Relaxed point defects in FeCo3 (Fm-3m)

Each is one defect in a periodic cell, named by the atoms that it adds and removes. Nearby atoms may have rearranged, and its site needn't be the most stable one. Unless it was free, the lattice is the bulk crystal's, which may come from another functional.

One interstitial H atom (Co24Fe8H, net moment 68.7 μB), relaxed in r2SCAN with the lattice free:
33
Lattice="0 -5.614 -5.6204 -5.7186 -5.6139 -0.0001 0 5.6137 -5.6202" pbc="T T T"
Co -4.28 -4.221 -9.832
Co -1.399 -1.416 -9.83
Co -5.716 -5.628 -8.426
Co -2.877 -2.804 -8.441
Fe -2.832 -0.029 -8.441
Co -4.28 -7.035 -7.019
Co -4.308 -4.223 -7.02
Co -1.629 -4.223 -7.02
Co -4.28 -1.411 -7.021
Co -1.433 -1.421 -7.019
Co -1.406 1.391 -7.02
Co -5.716 -8.448 -5.626
Fe -5.716 -5.644 -5.602
Co -2.877 -5.642 -5.599
Co -5.716 -2.818 -5.613
Fe -2.881 -2.803 -5.598
Co -2.837 -0.028 -5.599
Fe -2.832 2.811 -5.598
Co -4.287 -7.03 -4.21
Co -4.28 -4.225 -4.208
Co -1.433 -4.22 -4.211
Co -4.314 -1.416 -4.21
Co -1.426 -1.416 -4.21
Co -1.433 1.388 -4.208
Fe -5.716 -8.416 -2.817
Co -5.716 -5.612 -2.794
Fe -5.716 -2.856 -2.774
Co -2.837 -2.804 -2.821
Fe -2.881 -0.029 -2.821
H -5.716 -4.223 -1.4
Co -4.084 -4.223 -1.4
Co -1.433 -1.411 -1.4
Fe -5.716 -5.59 -0.025
